Relaxed surfaces of Ba3TeO2 (I4/mmm)

Miller indices refer to the conventional cell with roughly a = 5.1 Å, c = 13.0 Å. A slab's termination, or an adsorbate's site, needn't be the most stable one. Unless it was free, the lattice is the bulk crystal's, which may come from another functional.

A (105) slab (18 Ba, 12 O and 6 Te atoms), relaxed in RPBE with the first 14 atoms held:
36
Lattice="10.3523 0 0 -2.5881 14.6388 0 0 0 23.0601" pbc="T T F"
Te 2.588 13.263 10.32
Te 7.764 13.263 10.32
Ba 2.588 4.8 10.925
Ba 7.764 4.8 10.925
O 2.588 2.138 11.427
O 7.764 2.138 11.427
Ba 0 10.975 11.53
Ba 5.176 10.975 11.53
O 0 5.174 11.633
O 5.176 5.174 11.633
Ba 0 2.512 12.135
Ba 5.176 2.512 12.135
Te 2.588 8.688 12.74
Te 7.764 8.688 12.74
Te -0.009 2.961 8.39
Ba 0.018 6.544 9.017
Ba 2.5 9.358 9.008
O 2.578 6.846 9.112
Ba 7.844 9.283 9.07
O 7.76 6.74 9.181
Ba 5.15 6.888 9.299
Ba 7.939 0.73 9.405
O -0.004 9.26 9.428
Ba 2.426 0.727 9.456
O 5.172 9.313 9.466
Ba 0.162 6.585 13.604
O 5.18 12.638 13.594
O 0.004 12.691 13.632
Ba 5.002 6.582 13.656
Ba 7.791 0.424 13.761
O 0.01 0.466 13.948
O 5.18 0.572 13.879
Ba 2.57 0.768 14.043
Ba 2.508 12.668 13.99
Ba 7.852 12.592 14.052
Te 2.597 4.351 14.67

A (105) slab with H added as an adsorbate (18 Ba, 1 H, 12 O and 6 Te atoms, net moment 1 μB), relaxed in RPBE with the first 21 atoms held:
37
Lattice="10.3523 0 0 -2.5881 14.6388 0 0 0 23.0601" pbc="T T F"
Te -0.009 2.961 7.14
Ba 0.018 6.544 7.767
Ba 7.844 9.283 7.82
Ba 2.5 9.358 7.758
O 7.76 6.74 7.931
O 2.578 6.846 7.862
Ba 5.15 6.888 8.049
Ba 2.426 0.727 8.206
Ba 7.939 0.73 8.155
O -0.004 9.26 8.178
O 5.172 9.313 8.216
Te 2.588 13.263 9.07
Te 7.764 13.263 9.07
Ba 2.588 4.8 9.675
Ba 7.764 4.8 9.675
O 2.588 2.138 10.177
O 7.764 2.138 10.177
Ba 0 10.975 10.28
Ba 5.176 10.975 10.28
O 0 5.174 10.383
O 5.176 5.174 10.383
Ba 0.046 2.637 10.928
Ba 5.067 2.563 11.306
Te 2.592 8.922 11.613
Te 7.75 8.862 11.689
Ba 7.652 0.225 12.233
Ba 2.63 0.294 12.437
Ba 0.094 6.548 12.401
Ba 5.066 6.532 12.439
O 5.235 12.434 12.521
O -0.095 12.465 12.544
O 5.156 0.183 12.763
Ba 2.563 12.3 13.08
O 10.27 0.315 13.21
Ba 7.734 12.124 13.161
Te 2.559 4.222 13.36
H -0.077 0.874 14.006
